Relaxed point defects in GaN (P63mc)

Each is one defect in a periodic cell, named by the atoms that it adds and removes. Nearby atoms may have rearranged, and its site needn't be the most stable one. Unless it was free, the lattice is the bulk crystal's, which may come from another functional.

Rh in place of one Ga atom (Ga35N36Rh, atomic moments summing to 1.7 μB), loosely relaxed in r2SCAN:
72
Lattice="9.5494 0 0 4.7747 8.27 0 0 0 10.3669" pbc="T T T"
Ga 3.196 1.827 0.016
Ga 4.758 4.582 0.001
Ga 7.92 4.623 0.015
Ga 11.137 4.607 0.009
Ga 6.376 7.301 0.022
Ga 9.553 7.351 -0.001
N 6.393 1.84 1.944
N 12.752 7.369 1.943
N 3.208 1.837 1.961
N 4.776 4.593 1.952
N 7.961 4.604 1.961
N 11.155 4.612 1.955
N 6.378 7.345 1.967
N 9.56 7.353 1.951
N 9.619 1.873 2.054
Ga 1.632 0.91 2.619
Ga 4.8 0.919 2.588
Ga 7.993 0.936 2.587
Ga 3.186 3.676 2.597
Ga 6.373 3.679 2.587
Ga 9.564 3.711 2.613
Ga 4.782 6.431 2.592
Ga 7.972 6.436 2.602
Ga 11.158 6.448 2.586
N 4.786 0.922 4.539
N 7.975 0.928 4.546
N 3.188 3.676 4.548
N 6.368 3.683 4.536
N 4.785 6.431 4.541
N 7.969 6.438 4.549
N 11.15 6.44 4.537
N 1.612 0.915 4.569
N 9.556 3.693 4.563
Ga 3.198 1.84 5.192
Ga 6.373 1.847 5.168
Ga 9.569 1.85 5.182
Ga 4.778 4.595 5.185
Ga 7.957 4.6 5.182
Ga 11.15 4.604 5.186
Ga 6.374 7.346 5.187
Ga 9.559 7.356 5.184
Ga 12.743 7.352 5.167
N 3.18 1.829 7.143
N 6.353 1.841 7.113
N 9.553 1.834 7.142
N 4.762 4.585 7.137
N 7.941 4.594 7.127
N 11.136 4.591 7.138
N 6.36 7.331 7.132
N 9.548 7.347 7.136
N 12.733 7.332 7.113
Ga 7.941 0.906 7.714
Ga 1.593 0.894 7.768
Ga 4.775 0.915 7.773
Ga 3.171 3.666 7.779
Ga 6.357 3.672 7.768
Ga 9.532 3.684 7.763
Ga 4.77 6.421 7.774
Ga 7.956 6.426 7.777
Ga 11.141 6.429 7.771
N 7.897 0.883 9.635
N 1.673 0.815 9.72
N 4.784 0.918 9.726
N 3.164 3.662 9.732
N 6.354 3.68 9.722
N 9.501 3.792 9.714
N 4.776 6.417 9.729
N 7.968 6.436 9.723
N 11.147 6.438 9.722
Rh 9.58 1.851 10.335
Ga 6.374 1.847 10.358
Ga 12.743 7.351 10.357

Rh in place of one Ga atom (Ga35N36Rh, charge +2), relaxed in r2SCAN:
72
Lattice="9.5494 0 0 4.7747 8.27 0 0 0 10.3669" pbc="T T T"
Ga 3.234 1.882 0.024
Ga 6.321 1.878 0.022
Ga 4.786 4.602 0.003
Ga 7.917 4.627 0.021
Ga 11.203 4.618 0.023
Ga 6.373 7.301 0.022
Ga 12.741 7.292 0.023
Ga 9.553 7.355 0.009
N 6.363 1.844 1.95
N 9.553 1.839 1.903
N 4.778 4.596 1.948
N 7.956 4.599 1.95
N 9.553 7.352 1.95
N 3.191 1.843 1.952
N 11.151 4.597 1.951
N 6.371 7.346 1.951
N 12.736 7.344 1.951
Ga 1.637 0.896 2.595
Ga 4.778 0.913 2.604
Ga 7.916 0.895 2.595
Ga 3.194 3.681 2.606
Ga 6.363 3.682 2.605
Ga 9.552 3.726 2.596
Ga 4.779 6.425 2.605
Ga 7.968 6.437 2.604
Ga 11.137 6.436 2.603
N 1.592 0.926 4.533
N 4.78 0.922 4.545
N 7.968 0.925 4.531
N 3.192 3.681 4.547
N 6.372 3.681 4.546
N 9.555 3.675 4.534
N 4.782 6.436 4.546
N 7.964 6.437 4.547
N 11.147 6.437 4.545
Ga 3.194 1.847 5.172
Ga 6.367 1.847 5.172
Ga 9.554 1.842 5.168
Ga 4.782 4.599 5.184
Ga 7.957 4.601 5.176
Ga 11.154 4.601 5.173
Ga 6.371 7.349 5.175
Ga 12.74 7.348 5.171
Ga 9.556 7.355 5.181
N 3.184 1.84 7.132
N 6.364 1.84 7.132
N 9.549 1.836 7.137
N 4.778 4.595 7.135
N 7.96 4.596 7.138
N 11.145 4.594 7.134
N 12.735 7.347 7.131
N 6.369 7.352 7.138
N 9.552 7.352 7.133
Ga 1.602 0.918 7.71
Ga 7.946 0.911 7.7
Ga 9.554 3.684 7.708
Ga 4.775 0.915 7.751
Ga 3.191 3.68 7.761
Ga 6.365 3.679 7.761
Ga 4.777 6.429 7.761
Ga 7.965 6.436 7.758
Ga 11.138 6.434 7.752
N 1.599 0.935 9.729
N 4.777 0.918 9.715
N 7.946 0.914 9.722
N 3.197 3.685 9.718
N 6.375 3.682 9.718
N 9.564 3.678 9.722
N 4.784 6.44 9.719
N 7.971 6.441 9.715
N 11.14 6.435 9.715
Rh 9.536 1.833 10.311

Rh in place of one Ga atom (Ga35N36Rh, charge -2, atomic moments summing to 1.8 μB), loosely relaxed in r2SCAN:
72
Lattice="9.5494 0 0 4.7747 8.27 0 0 0 10.3669" pbc="T T T"
Rh 9.575 1.823 0.446
N 3.197 1.836 1.936
N 6.357 1.837 1.934
N 4.778 4.595 1.948
N 7.956 4.607 1.939
N 11.149 4.606 1.938
N 6.376 7.343 1.94
N 12.729 7.343 1.937
N 9.552 7.351 1.943
N 9.542 1.846 2.521
Ga 1.622 0.905 2.596
Ga 4.777 0.922 2.568
Ga 7.924 0.9 2.601
Ga 3.178 3.671 2.569
Ga 6.378 3.671 2.57
Ga 9.552 3.72 2.607
Ga 4.778 6.442 2.57
Ga 7.958 6.431 2.57
Ga 11.147 6.43 2.569
N 4.782 0.919 4.525
N 3.191 3.68 4.527
N 6.373 3.677 4.528
N 4.78 6.435 4.527
N 7.966 6.435 4.526
N 11.145 6.436 4.527
N 1.651 0.893 4.574
N 7.912 0.891 4.577
N 9.558 3.742 4.58
Ga 9.556 1.842 5.059
Ga 3.202 1.84 5.184
Ga 6.361 1.839 5.186
Ga 4.782 4.598 5.168
Ga 7.96 4.607 5.188
Ga 11.154 4.609 5.189
Ga 6.379 7.346 5.183
Ga 12.732 7.345 5.187
Ga 9.555 7.353 5.174
N 9.551 1.833 7.049
N 3.202 1.847 7.119
N 6.354 1.845 7.122
N 4.779 4.592 7.12
N 7.948 4.598 7.124
N 11.159 4.599 7.126
N 6.368 7.33 7.118
N 9.553 7.349 7.127
N 12.736 7.331 7.122
Ga 1.578 0.926 7.744
Ga 7.978 0.926 7.75
Ga 4.777 0.921 7.787
Ga 9.553 3.648 7.756
Ga 3.188 3.674 7.774
Ga 6.37 3.673 7.774
Ga 4.778 6.43 7.773
Ga 7.958 6.429 7.787
Ga 11.146 6.428 7.789
N 1.669 0.882 9.63
N 7.905 0.886 9.64
N 9.558 3.739 9.648
N 4.783 0.926 9.728
N 3.2 3.683 9.72
N 6.367 3.683 9.721
N 4.783 6.426 9.719
N 7.965 6.432 9.726
N 11.152 6.431 9.729
Ga 3.151 1.831 10.335
Ga 6.414 1.831 10.335
Ga 7.995 4.569 10.337
Ga 11.121 4.566 10.338
Ga 6.364 7.392 10.336
Ga 9.557 7.353 10.347
Ga 12.753 7.393 10.337
Ga 4.783 4.597 10.36

Rh in place of one Ga atom (Ga35N36Rh, charge -4), loosely relaxed in r2SCAN:
72
Lattice="9.5494 0 0 4.7747 8.27 0 0 0 10.3669" pbc="T T T"
Ga 2.98 1.857 0.036
Ga 11.104 4.531 0.001
Ga 12.759 7.404 0
Ga 6.239 7.505 0.04
Rh 10.055 1.542 0.291
N 3.278 1.842 2.044
N 6.365 1.826 1.961
N 4.778 4.583 1.953
N 7.958 4.583 1.958
N 11.146 4.594 1.975
N 6.397 7.249 2.044
N 9.559 7.334 1.967
N 12.725 7.333 1.972
N 9.444 1.884 2.339
Ga 1.562 0.924 2.396
Ga 4.805 0.9 2.603
Ga 7.926 0.9 2.613
Ga 3.186 3.662 2.583
Ga 6.378 3.657 2.582
Ga 9.54 3.692 2.607
Ga 4.774 6.42 2.583
Ga 7.981 6.397 2.599
Ga 11.144 6.418 2.59
N 1.616 0.901 4.51
N 3.183 3.7 4.537
N 4.749 6.415 4.535
N 4.804 0.89 4.559
N 7.912 0.884 4.59
N 6.37 3.666 4.551
N 9.551 3.726 4.587
N 7.991 6.412 4.554
N 11.134 6.43 4.559
Ga 3.196 1.835 5.1
Ga 9.547 1.836 5.065
Ga 6.372 7.334 5.095
Ga 6.36 1.827 5.228
Ga 4.776 4.59 5.191
Ga 7.959 4.596 5.226
Ga 11.143 4.6 5.209
Ga 9.551 7.344 5.232
Ga 12.723 7.338 5.211
N 9.508 1.847 7.039
N 3.214 1.872 7.024
N 6.342 7.281 7.017
N 4.771 4.584 7.131
N 11.138 4.597 7.145
N 12.716 7.331 7.146
N 6.339 1.838 7.162
N 7.935 4.598 7.159
N 9.528 7.352 7.181
Ga 1.58 0.906 7.556
Ga 4.719 0.939 7.841
Ga 7.965 0.923 7.821
Ga 9.538 3.645 7.824
Ga 3.174 3.658 7.777
Ga 6.358 3.669 7.811
Ga 4.774 6.429 7.777
Ga 11.126 6.424 7.842
Ga 7.904 6.451 7.839
N 1.913 0.715 9.309
N 7.888 0.892 9.701
N 3.197 3.701 9.71
N 6.358 3.673 9.75
N 9.532 3.755 9.697
N 4.75 6.401 9.709
N 4.739 0.957 9.782
N 7.902 6.437 9.775
N 11.132 6.431 9.775
Ga 6.383 1.814 10.362
Ga 4.771 4.592 10.36
Ga 7.981 4.584 10.358
Ga 9.508 7.366 10.36

Rh in place of one Ga atom (Ga35N36Rh, charge -3, atomic moments summing to 0.9 μB), loosely relaxed in r2SCAN:
72
Lattice="9.5494 0 0 4.7747 8.27 0 0 0 10.3669" pbc="T T T"
Ga 6.296 7.446 0.015
Ga 12.799 7.427 0
Rh 9.589 1.528 0.533
N 3.207 1.831 1.928
N 6.355 1.832 1.925
N 7.955 4.608 1.941
N 11.152 4.608 1.941
N 4.78 4.58 1.951
N 6.395 7.291 1.984
N 9.555 7.344 1.951
N 12.718 7.299 1.966
Ga 1.584 0.902 2.513
Ga 7.97 0.902 2.516
Ga 4.78 0.918 2.563
N 9.544 1.944 2.58
Ga 3.172 3.662 2.566
Ga 6.386 3.662 2.567
Ga 9.552 3.777 2.628
Ga 4.779 6.428 2.576
Ga 7.969 6.421 2.589
Ga 11.143 6.423 2.585
N 1.656 0.887 4.538
N 4.784 0.914 4.523
N 7.91 0.884 4.539
N 3.187 3.679 4.527
N 6.378 3.677 4.529
N 4.779 6.425 4.533
N 7.973 6.433 4.543
N 11.141 6.435 4.542
N 9.558 3.778 4.604
Ga 9.557 1.852 4.985
Ga 3.195 1.832 5.163
Ga 6.371 1.831 5.168
Ga 4.782 4.59 5.168
Ga 7.958 4.614 5.213
Ga 11.157 4.615 5.211
Ga 6.379 7.351 5.164
Ga 9.556 7.352 5.188
Ga 12.733 7.35 5.172
N 9.55 1.851 7.013
N 3.205 1.85 7.101
N 6.352 1.847 7.108
N 4.778 4.586 7.117
N 7.941 4.607 7.144
N 11.163 4.605 7.144
N 6.363 7.331 7.099
N 9.551 7.349 7.141
N 12.738 7.329 7.107
Ga 1.569 0.933 7.71
Ga 7.987 0.931 7.72
Ga 4.776 0.924 7.787
Ga 3.187 3.671 7.779
Ga 6.369 3.671 7.78
Ga 9.551 3.65 7.794
Ga 4.778 6.429 7.766
Ga 7.944 6.442 7.814
Ga 11.153 6.437 7.811
N 1.687 0.887 9.578
N 7.896 0.886 9.596
N 4.785 0.936 9.727
N 3.196 3.688 9.722
N 6.368 3.687 9.723
N 9.551 3.781 9.677
N 4.779 6.406 9.701
N 7.931 6.469 9.748
N 11.169 6.457 9.747
Ga 3.139 1.835 10.327
Ga 6.429 1.833 10.326
Ga 7.995 4.594 10.339
Ga 11.112 4.582 10.339
Ga 9.552 7.357 10.35
Ga 4.782 4.595 10.361

Rh in place of one Ga atom (Ga35N36Rh, charge -1, atomic moments summing to 2.6 μB), loosely relaxed in r2SCAN:
72
Lattice="9.5494 0 0 4.7747 8.27 0 0 0 10.3669" pbc="T T T"
Rh 9.574 1.841 0.053
N 4.777 4.593 1.949
N 9.553 7.35 1.946
N 3.185 1.834 1.953
N 6.368 1.835 1.952
N 7.962 4.595 1.954
N 11.142 4.593 1.954
N 6.371 7.351 1.954
N 12.734 7.351 1.953
N 9.549 1.835 2.176
Ga 1.599 0.915 2.615
Ga 4.778 0.918 2.579
Ga 7.953 0.914 2.616
Ga 3.182 3.672 2.582
Ga 6.373 3.672 2.582
Ga 9.552 3.68 2.615
Ga 4.777 6.436 2.582
Ga 7.962 6.432 2.58
Ga 11.144 6.431 2.579
N 4.782 0.919 4.534
N 3.192 3.68 4.536
N 6.371 3.679 4.535
N 4.782 6.433 4.535
N 7.966 6.436 4.534
N 11.146 6.436 4.534
N 1.615 0.912 4.574
N 7.95 0.913 4.574
N 9.557 3.697 4.574
Ga 3.198 1.842 5.183
Ga 6.367 1.842 5.183
Ga 9.557 1.841 5.17
Ga 4.781 4.597 5.181
Ga 7.959 4.602 5.185
Ga 11.153 4.603 5.184
Ga 6.375 7.346 5.184
Ga 12.737 7.347 5.184
Ga 9.556 7.354 5.181
N 3.198 1.845 7.122
N 6.358 1.845 7.123
N 9.553 1.836 7.127
N 4.777 4.593 7.132
N 7.948 4.599 7.124
N 11.157 4.598 7.124
N 6.368 7.335 7.123
N 12.737 7.335 7.123
N 9.553 7.35 7.133
Ga 1.604 0.912 7.759
Ga 4.778 0.921 7.784
Ga 7.952 0.913 7.76
Ga 3.186 3.674 7.778
Ga 6.369 3.674 7.777
Ga 9.552 3.684 7.761
Ga 4.778 6.431 7.776
Ga 7.959 6.43 7.784
Ga 11.146 6.429 7.784
N 1.735 0.84 9.658
N 4.784 0.923 9.729
N 7.842 0.851 9.664
N 3.193 3.679 9.729
N 6.37 3.681 9.727
N 9.554 3.83 9.66
N 4.782 6.431 9.727
N 7.967 6.435 9.726
N 11.15 6.435 9.728
Ga 3.191 1.834 10.361
Ga 6.376 1.837 10.36
Ga 4.78 4.597 10.362
Ga 7.968 4.601 10.36
Ga 11.142 4.599 10.361
Ga 6.379 7.352 10.361
Ga 9.556 7.353 10.354
Ga 12.736 7.358 10.36

Rh in place of one Ga atom (Ga35N36Rh, charge +1, atomic moments summing to 0.9 μB), relaxed in r2SCAN:
72
Lattice="9.5494 0 0 4.7747 8.27 0 0 0 10.3669" pbc="T T T"
Ga 3.217 1.84 0.013
Ga 6.362 1.86 0.015
Ga 4.772 4.579 0
Ga 7.919 4.633 0.021
Ga 11.174 4.624 0.019
Ga 6.38 7.288 0.016
Ga 9.557 7.35 0.002
Ga 12.758 7.313 0.015
N 9.558 1.861 1.918
N 4.774 4.587 1.949
N 9.555 7.35 1.95
N 3.191 1.835 1.952
N 6.37 1.84 1.952
N 7.948 4.605 1.958
N 11.151 4.603 1.956
N 6.368 7.34 1.955
N 12.743 7.349 1.953
Ga 1.615 0.902 2.583
Ga 4.782 0.913 2.595
Ga 7.946 0.911 2.584
Ga 3.186 3.674 2.6
Ga 6.364 3.678 2.601
Ga 9.548 3.715 2.588
Ga 4.779 6.419 2.598
Ga 7.966 6.438 2.602
Ga 11.145 6.44 2.599
N 1.591 0.922 4.535
N 4.783 0.919 4.543
N 7.975 0.926 4.536
N 3.189 3.676 4.546
N 6.37 3.678 4.547
N 9.556 3.675 4.536
N 4.781 6.428 4.543
N 7.969 6.436 4.545
N 11.149 6.437 4.545
Ga 3.193 1.84 5.174
Ga 6.372 1.842 5.175
Ga 9.56 1.845 5.186
Ga 4.779 4.593 5.186
Ga 7.959 4.598 5.176
Ga 11.15 4.598 5.177
Ga 6.371 7.345 5.17
Ga 12.743 7.349 5.172
Ga 9.557 7.353 5.184
N 3.189 1.829 7.13
N 6.373 1.833 7.133
N 4.773 4.583 7.137
N 7.954 4.593 7.129
N 11.145 4.593 7.134
N 6.367 7.333 7.121
N 9.554 7.347 7.135
N 12.741 7.345 7.128
N 9.562 1.838 7.16
Ga 1.615 0.89 7.739
Ga 7.958 0.908 7.732
Ga 9.547 3.697 7.748
Ga 4.782 0.911 7.762
Ga 3.182 3.667 7.768
Ga 6.367 3.672 7.768
Ga 4.78 6.419 7.766
Ga 7.964 6.429 7.765
Ga 11.146 6.432 7.762
N 1.659 0.826 9.711
N 4.796 0.916 9.72
N 7.96 0.895 9.722
N 3.175 3.664 9.724
N 6.372 3.676 9.723
N 9.523 3.782 9.733
N 4.785 6.413 9.722
N 7.976 6.438 9.715
N 11.155 6.446 9.719
Rh 9.589 1.864 10.285

Rh in place of one Ga atom (Ga35N36Rh, charge +2), relaxed in HSE06:
72
Lattice="9.5494 0 0 4.7747 8.27 0 0 0 10.3669" pbc="T T T"
Ga 3.226 1.88 0.026
Ga 6.325 1.877 0.027
Ga 4.785 4.602 0
Ga 7.922 4.622 0.019
Ga 11.196 4.612 0.023
Ga 6.372 7.306 0.02
Ga 12.742 7.297 0.026
Ga 9.552 7.354 0.013
N 9.551 1.836 1.878
N 4.779 4.596 1.947
N 7.957 4.596 1.949
N 6.369 7.347 1.949
N 3.189 1.844 1.954
N 6.365 1.843 1.955
N 11.149 4.595 1.952
N 12.736 7.346 1.954
N 9.552 7.352 1.955
Ga 1.633 0.896 2.589
Ga 4.777 0.914 2.604
Ga 7.919 0.896 2.596
Ga 3.195 3.682 2.606
Ga 6.363 3.683 2.606
Ga 9.551 3.721 2.59
Ga 4.779 6.425 2.605
Ga 7.966 6.436 2.602
Ga 11.138 6.434 2.604
N 1.595 0.926 4.527
N 4.781 0.923 4.547
N 7.966 0.925 4.532
N 3.192 3.682 4.547
N 6.374 3.682 4.548
N 9.556 3.676 4.528
N 4.784 6.436 4.547
N 7.966 6.438 4.545
N 11.147 6.437 4.546
Ga 3.194 1.848 5.171
Ga 6.366 1.849 5.173
Ga 9.556 1.842 5.156
Ga 4.782 4.6 5.184
Ga 7.96 4.602 5.173
Ga 11.154 4.6 5.172
Ga 12.741 7.347 5.172
Ga 6.373 7.351 5.172
Ga 9.556 7.356 5.184
N 3.184 1.84 7.134
N 6.366 1.84 7.136
N 9.548 1.836 7.131
N 4.778 4.596 7.137
N 7.96 4.595 7.137
N 11.144 4.594 7.134
N 12.735 7.349 7.134
N 6.369 7.352 7.136
N 9.552 7.352 7.139
Ga 1.601 0.918 7.702
Ga 7.949 0.913 7.699
Ga 9.553 3.683 7.702
Ga 4.775 0.917 7.755
Ga 3.191 3.68 7.761
Ga 6.365 3.68 7.763
Ga 4.778 6.43 7.761
Ga 7.964 6.435 7.759
Ga 11.139 6.433 7.755
N 1.578 0.946 9.727
N 4.776 0.921 9.723
N 7.967 0.928 9.729
N 3.194 3.683 9.721
N 6.377 3.68 9.723
N 9.563 3.651 9.724
N 4.783 6.442 9.723
N 7.968 6.439 9.72
N 11.142 6.434 9.722
Rh 9.539 1.832 10.309

Rh in place of one Ga atom (Ga35N36Rh, charge +1, atomic moments summing to 0.8 μB), loosely relaxed in HSE06:
72
Lattice="9.5494 0 0 4.7747 8.27 0 0 0 10.3669" pbc="T T T"
Ga 3.213 1.836 0.011
Ga 6.366 1.861 0.015
Ga 7.923 4.628 0.022
Ga 11.166 4.619 0.017
Ga 6.377 7.296 0.016
Ga 9.557 7.349 0.001
Ga 12.758 7.323 0.015
N 9.559 1.854 1.896
N 4.773 4.588 1.948
N 3.19 1.834 1.951
N 6.373 1.839 1.954
N 7.95 4.601 1.961
N 11.148 4.598 1.956
N 6.369 7.339 1.957
N 12.742 7.349 1.954
N 9.555 7.35 1.951
Ga 1.613 0.902 2.579
Ga 4.782 0.914 2.595
Ga 7.95 0.911 2.582
Ga 3.187 3.673 2.598
Ga 6.362 3.677 2.6
Ga 9.548 3.705 2.585
Ga 4.778 6.42 2.598
Ga 7.967 6.436 2.602
Ga 11.145 6.436 2.598
N 1.594 0.921 4.53
N 4.786 0.92 4.544
N 7.976 0.925 4.534
N 3.189 3.675 4.545
N 6.372 3.677 4.546
N 9.557 3.675 4.536
N 4.783 6.427 4.543
N 7.97 6.437 4.546
N 11.15 6.437 4.545
Ga 3.193 1.839 5.173
Ga 6.375 1.842 5.174
Ga 9.562 1.843 5.179
Ga 4.779 4.592 5.184
Ga 7.96 4.599 5.175
Ga 11.152 4.598 5.176
Ga 6.372 7.346 5.171
Ga 12.745 7.349 5.173
Ga 9.559 7.354 5.185
N 3.188 1.83 7.131
N 6.374 1.834 7.135
N 4.772 4.584 7.137
N 7.954 4.593 7.13
N 11.143 4.594 7.134
N 6.368 7.335 7.123
N 9.554 7.347 7.139
N 12.74 7.346 7.13
N 9.561 1.84 7.16
Ga 1.614 0.892 7.738
Ga 7.959 0.909 7.731
Ga 9.546 3.699 7.747
Ga 4.782 0.914 7.764
Ga 3.181 3.668 7.768
Ga 6.366 3.674 7.768
Ga 4.779 6.421 7.766
Ga 7.963 6.429 7.77
Ga 11.146 6.432 7.766
N 1.643 0.836 9.716
N 4.798 0.919 9.725
N 7.976 0.911 9.726
N 3.172 3.663 9.726
N 6.37 3.677 9.726
N 9.519 3.763 9.734
N 4.783 6.418 9.724
N 7.971 6.435 9.723
N 11.158 6.444 9.726
Rh 9.59 1.861 10.283
Ga 4.769 4.581 10.364

Rh in place of one Ga atom (Ga35N36Rh, atomic moments summing to 1.7 μB), loosely relaxed in HSE06:
72
Lattice="9.5494 0 0 4.7747 8.27 0 0 0 10.3669" pbc="T T T"
Ga 3.186 1.825 0.011
Ga 7.93 4.617 0.019
Ga 11.133 4.602 0.015
Ga 6.371 7.312 0.016
N 6.392 1.84 1.942
N 9.558 7.353 1.95
N 12.749 7.366 1.943
N 3.205 1.835 1.958
N 9.611 1.869 2.04
N 4.777 4.591 1.95
N 7.961 4.6 1.968
N 11.153 4.609 1.963
N 6.377 7.346 1.964
Ga 1.624 0.913 2.61
Ga 4.798 0.92 2.586
Ga 7.992 0.934 2.583
Ga 3.188 3.673 2.596
Ga 6.37 3.677 2.592
Ga 9.563 3.699 2.613
Ga 4.782 6.431 2.587
Ga 7.969 6.436 2.601
Ga 11.155 6.447 2.588
N 4.788 0.921 4.538
N 7.973 0.925 4.544
N 3.188 3.677 4.548
N 6.373 3.683 4.542
N 4.785 6.431 4.537
N 7.972 6.439 4.549
N 11.152 6.439 4.54
N 1.615 0.914 4.561
N 9.559 3.695 4.566
Ga 3.199 1.839 5.187
Ga 6.374 1.845 5.169
Ga 9.57 1.846 5.171
Ga 4.779 4.596 5.183
Ga 7.96 4.603 5.186
Ga 11.152 4.605 5.192
Ga 6.375 7.346 5.182
Ga 9.561 7.356 5.186
Ga 12.745 7.351 5.17
N 3.182 1.831 7.139
N 6.356 1.843 7.116
N 9.554 1.839 7.136
N 4.766 4.585 7.137
N 7.943 4.595 7.133
N 11.137 4.592 7.144
N 6.363 7.334 7.129
N 9.549 7.348 7.14
N 12.733 7.335 7.116
Ga 7.946 0.91 7.716
Ga 1.594 0.898 7.763
Ga 4.776 0.918 7.774
Ga 3.175 3.667 7.779
Ga 6.36 3.673 7.774
Ga 9.534 3.684 7.768
Ga 4.773 6.424 7.769
Ga 7.956 6.429 7.781
Ga 11.142 6.431 7.776
N 7.912 0.889 9.638
N 1.651 0.829 9.717
N 4.782 0.922 9.73
N 3.162 3.662 9.734
N 6.357 3.68 9.731
N 9.505 3.774 9.719
N 4.775 6.42 9.724
N 7.962 6.433 9.731
N 11.149 6.433 9.73
Rh 9.57 1.846 10.334
Ga 6.378 1.842 10.354
Ga 4.757 4.584 10.364
Ga 9.552 7.351 10.362
Ga 12.744 7.354 10.354

Rh in place of one Ga atom (Ga35N36Rh, charge -1, atomic moments summing to 2.6 μB), relaxed in HSE06:
72
Lattice="9.5494 0 0 4.7747 8.27 0 0 0 10.3669" pbc="T T T"
Rh 9.565 1.841 0.029
N 4.778 4.594 1.95
N 9.552 7.35 1.947
N 3.187 1.835 1.954
N 6.368 1.835 1.955
N 7.961 4.595 1.954
N 11.143 4.595 1.954
N 6.371 7.349 1.954
N 12.733 7.349 1.955
N 9.551 1.836 2.154
Ga 1.595 0.917 2.608
Ga 4.778 0.918 2.583
Ga 7.959 0.917 2.609
Ga 3.183 3.673 2.582
Ga 6.372 3.673 2.584
Ga 9.552 3.676 2.608
Ga 4.778 6.435 2.584
Ga 7.961 6.431 2.584
Ga 11.144 6.431 2.583
N 4.783 0.918 4.538
N 3.193 3.68 4.536
N 6.373 3.679 4.538
N 4.783 6.433 4.538
N 7.969 6.437 4.539
N 11.146 6.437 4.539
N 1.618 0.912 4.569
N 7.947 0.912 4.569
N 9.558 3.699 4.569
Ga 3.198 1.842 5.184
Ga 6.367 1.842 5.185
Ga 9.557 1.84 5.16
Ga 4.782 4.597 5.181
Ga 7.961 4.602 5.184
Ga 11.153 4.602 5.184
Ga 6.376 7.348 5.184
Ga 12.738 7.348 5.185
Ga 9.557 7.354 5.187
N 3.197 1.844 7.124
N 6.358 1.844 7.125
N 9.552 1.836 7.12
N 4.778 4.593 7.135
N 7.948 4.599 7.124
N 11.156 4.598 7.124
N 6.368 7.335 7.124
N 9.552 7.35 7.141
N 12.736 7.336 7.125
Ga 1.602 0.913 7.759
Ga 4.777 0.922 7.788
Ga 7.954 0.913 7.761
Ga 3.185 3.674 7.776
Ga 6.371 3.674 7.778
Ga 9.552 3.682 7.761
Ga 4.778 6.433 7.777
Ga 7.957 6.429 7.79
Ga 11.147 6.428 7.789
N 1.726 0.846 9.657
N 4.783 0.928 9.736
N 7.846 0.852 9.662
N 3.193 3.679 9.729
N 6.372 3.679 9.73
N 9.556 3.823 9.658
N 4.782 6.433 9.73
N 7.961 6.431 9.734
N 11.154 6.432 9.736
Ga 3.184 1.832 10.358
Ga 6.381 1.832 10.359
Ga 4.782 4.597 10.361
Ga 7.976 4.596 10.358
Ga 11.137 4.594 10.358
Ga 6.379 7.362 10.358
Ga 9.555 7.352 10.351
Ga 12.736 7.364 10.359

Rh in place of one Ga atom (Ga35N36Rh, charge -2, atomic moments summing to 1.8 μB), loosely relaxed in HSE06:
72
Lattice="9.5494 0 0 4.7747 8.27 0 0 0 10.3669" pbc="T T T"
Rh 9.564 1.833 0.366
N 3.194 1.834 1.942
N 6.362 1.835 1.941
N 4.778 4.594 1.947
N 7.959 4.602 1.946
N 11.146 4.602 1.944
N 6.376 7.345 1.946
N 9.553 7.35 1.944
N 12.731 7.345 1.942
N 9.55 1.839 2.467
Ga 1.622 0.904 2.606
Ga 4.778 0.921 2.569
Ga 7.933 0.904 2.606
Ga 3.179 3.671 2.568
Ga 6.377 3.671 2.569
Ga 9.553 3.709 2.61
Ga 4.778 6.441 2.569
Ga 7.959 6.431 2.572
Ga 11.147 6.43 2.57
N 4.783 0.918 4.53
N 3.192 3.679 4.527
N 6.373 3.678 4.528
N 4.782 6.435 4.528
N 7.968 6.437 4.53
N 11.146 6.437 4.53
N 1.651 0.894 4.581
N 7.916 0.894 4.581
N 9.558 3.738 4.583
Ga 9.557 1.841 5.067
Ga 3.203 1.84 5.187
Ga 6.362 1.84 5.187
Ga 4.782 4.597 5.17
Ga 7.96 4.608 5.188
Ga 11.154 4.608 5.189
Ga 6.38 7.345 5.186
Ga 12.733 7.345 5.187
Ga 9.557 7.354 5.179
N 3.201 1.848 7.121
N 6.352 1.847 7.122
N 9.551 1.835 7.059
N 4.778 4.593 7.123
N 7.943 4.6 7.122
N 11.161 4.6 7.124
N 6.367 7.33 7.12
N 9.552 7.349 7.135
N 12.737 7.33 7.122
Ga 1.579 0.926 7.751
Ga 4.777 0.923 7.793
Ga 7.975 0.926 7.751
Ga 3.186 3.674 7.774
Ga 6.369 3.674 7.773
Ga 9.552 3.655 7.756
Ga 4.778 6.431 7.773
Ga 7.956 6.428 7.793
Ga 11.148 6.427 7.793
N 1.695 0.863 9.625
N 7.877 0.87 9.627
N 9.556 3.783 9.631
N 4.782 0.931 9.737
N 3.197 3.681 9.722
N 6.368 3.681 9.722
N 4.782 6.427 9.721
N 7.959 6.43 9.734
N 11.157 6.429 9.737
Ga 3.148 1.826 10.336
Ga 6.415 1.826 10.335
Ga 7.997 4.569 10.337
Ga 11.115 4.567 10.337
Ga 6.365 7.394 10.337
Ga 9.556 7.353 10.343
Ga 12.749 7.397 10.335
Ga 4.782 4.596 10.355
